Relaxed crystal structures

Cd3(BO3)2 (Pnnm), relaxed in HSE06:
{"group": "Pnnm", "cell": {"a": 6.005, "b": 4.787, "c": 9.056}, "sites": [["Cd", "2a", 0, 0, 0], ["Cd", "4f", 0, 0.5, 0.3113], ["B", "4g", 0.2586, 0.535, 0], ["O", "4g", 0.3187, 0.2586, 0], ["O", "8h", 0.2169, 0.6797, 0.1301]]}

Cd2(PO4)F (C2/c), relaxed in HSE06:
{"group": "I2/a", "cell": {"a": 12.424, "b": 6.729, "c": 10.614, "beta": 105.64}, "sites": [["Cd", "8f", 0.1963, 0.9883, 0.1845], ["Cd", "8f", 0.0917, 0.1515, 0.4393], ["P", "8f", 0.0738, 0.6602, 0.3792], ["O", "8f", 0.057, 0.8316, 0.4681], ["O", "8f", 0.9629, 0.6085, 0.2787], ["O", "8f", 0.1617, 0.7157, 0.3072], ["O", "8f", 0.1165, 0.4788, 0.4675], ["F", "8f", 0.263, 0.1663, 0.3726]]}

Cd2(CO3)F2 (Pbcn), relaxed in HSE06:
{"group": "Pbcn", "cell": {"a": 7.584, "b": 7.087, "c": 6.922}, "sites": [["Cd", "8d", 0.1685, 0.1656, 0.0496], ["C", "4c", 0, 0.5515, 0.25], ["O", "4c", 0, 0.7314, 0.25], ["O", "8d", 0.1227, 0.4631, 0.1608], ["F", "8d", 0.8736, 0.1239, 0.1017]]}

Cd3SiO4F2 (Pnma), relaxed in HSE06:
{"group": "Pbnm", "cell": {"a": 5.031, "b": 11.347, "c": 9.667}, "sites": [["Cd", "8d", 0.9827, 0.6406, 0.4297], ["Cd", "4c", 1.0129, 0.9159, 0.25], ["Si", "4c", 0.4215, 0.7237, 0.25], ["O", "4c", 0.7437, 0.7252, 0.25], ["O", "4c", 0.2899, 0.591, 0.25], ["O", "8d", 0.2861, 0.7908, 0.1161], ["F", "8d", 0.7331, 0.9684, 0.0811]]}

Cd4Si2O7F2 (P21/c), relaxed in HSE06:
{"group": "P2_1/c", "cell": {"a": 7.422, "b": 10.258, "c": 11.028, "beta": 109.31}, "sites": [["Cd", "4e", 0.5207, 0.1012, 0.8152], ["Cd", "4e", 0.0305, 0.0946, 0.8182], ["Cd", "4e", 0.3395, 0.1412, 0.4421], ["Cd", "4e", 0.8536, 0.1435, 0.435], ["Si", "4e", 0.2428, 0.1733, 0.1436], ["Si", "4e", 0.6681, 0.1723, 0.128], ["O", "4e", 0.8204, 0.2572, 0.7488], ["O", "4e", 0.2378, 0.2423, 0.7675], ["O", "4e", 0.2189, 0.019, 0.1609], ["O", "4e", 0.1128, 0.2312, 1.0057], ["O", "4e", 0.4624, 0.2064, 0.1475], ["O", "4e", 0.64, 0.2365, 0.9868], ["O", "4e", 0.6965, 0.0164, 0.1317], ["F", "4e", 0.0745, 0.9981, 0.3965], ["F", "4e", 0.5765, -0.0025, 0.393]]}

Cd5(BO3)2F4 (P21/c), relaxed in HSE06:
{"group": "P2_1/c", "cell": {"a": 8.431, "b": 4.825, "c": 11.496, "beta": 110.22}, "sites": [["Cd", "2d", 0.5, 0.5, 0], ["Cd", "4e", 0.3134, 0.0089, 0.181], ["Cd", "4e", 0.0747, 0.4771, 0.877], ["B", "4e", 0.6996, 0.0418, 0.18], ["O", "4e", 0.7035, 0.7654, 0.1525], ["O", "4e", 0.8455, 0.1933, 0.2378], ["O", "4e", 0.5486, 0.1825, 0.1605], ["F", "4e", 0.7148, 0.2967, 0.9689], ["F", "4e", 0.0972, 0.2499, 0.0554]]}

Cd2(PO4)F (Pnnm), relaxed in HSE06:
{"group": "Pnnm", "cell": {"a": 8.561, "b": 8.814, "c": 6.406}, "sites": [["Cd", "4e", 0, 0, 0.2529], ["Cd", "4g", 0.3498, 0.1313, 0.5], ["P", "4g", 0.2378, 0.2597, 0], ["O", "4g", 0.3967, 0.3459, 0], ["O", "4g", 0.1099, 0.3833, 0], ["O", "8h", 0.221, 0.1605, 0.1968], ["F", "4g", 0.3845, 0.3758, 0.5]]}

Cd2SiO3F2 (Cmc21), relaxed in HSE06:
{"group": "Cmc2_1", "cell": {"a": 14.877, "b": 5.268, "c": 5.137}, "sites": [["Cd", "8b", 0.1593, 0.1992, 0.25], ["Si", "4a", 0, 0.6847, 0.186], ["O", "8b", 0.0908, 0.8392, 0.1327], ["O", "4a", 0, 0.5705, 0.4902], ["F", "8b", 0.2738, -0.0309, -0.0098]]}

Cd3SiO4F2 (Cmc21), relaxed in HSE06:
{"group": "Cmc2_1", "cell": {"a": 8.896, "b": 10.652, "c": 5.373}, "sites": [["Cd", "8b", 0.185, 0.1147, 0], ["Cd", "4a", 0, 0.3813, 0.0592], ["Si", "4a", 0, 0.1873, 0.4849], ["O", "4a", 0, 0.0359, 0.4554], ["O", "8b", 0.1442, 0.2479, 0.3332], ["O", "4a", 0, 0.2237, 0.7821], ["F", "8b", 0.3438, 1.0155, 0.2746]]}

Cd3SiO4F2 (P21/m), relaxed in HSE06:
{"group": "P2_1/m", "cell": {"a": 6.061, "b": 6.12, "c": 7.508, "beta": 103.21}, "sites": [["Cd", "2a", 0, 0, 0], ["Cd", "2e", 0.2486, 0.25, 0.7258], ["Cd", "2e", 0.656, 0.25, 0.5704], ["Si", "2e", 0.5345, 0.25, 0.1666], ["O", "2e", 0.279, 0.25, 0.0289], ["O", "2e", 0.7267, 0.25, 0.0479], ["O", "4f", 0.4447, 0.5397, 0.6887], ["F", "4f", 0.059, 0.534, 0.3092]]}

Mg3SiO4F2 (P-1), relaxed in HSE06:
{"group": "P-1", "cell": {"a": 5.77, "b": 5.786, "c": 6.345, "alpha": 76.94, "beta": 80.34, "gamma": 90.15}, "sites": [["Mg", "1c", 0, 0.5, 0], ["Mg", "1e", 0.5, 0.5, 0], ["Mg", "2i", 0.7043, 0.1474, 0.3383], ["Mg", "2i", 0.6939, 0.6893, 0.3319], ["Si", "2i", 0.2174, 0.9583, 0.1638], ["O", "2i", 0.2534, 0.2373, 0.0129], ["O", "2i", 0.2542, 0.7563, 0.011], ["O", "2i", 0.9539, 0.9201, 0.3063], ["O", "2i", 0.4169, 0.9201, 0.3303], ["F", "2i", 0.8995, 0.4277, 0.3146], ["F", "2i", 0.4625, 0.4159, 0.3347]]}
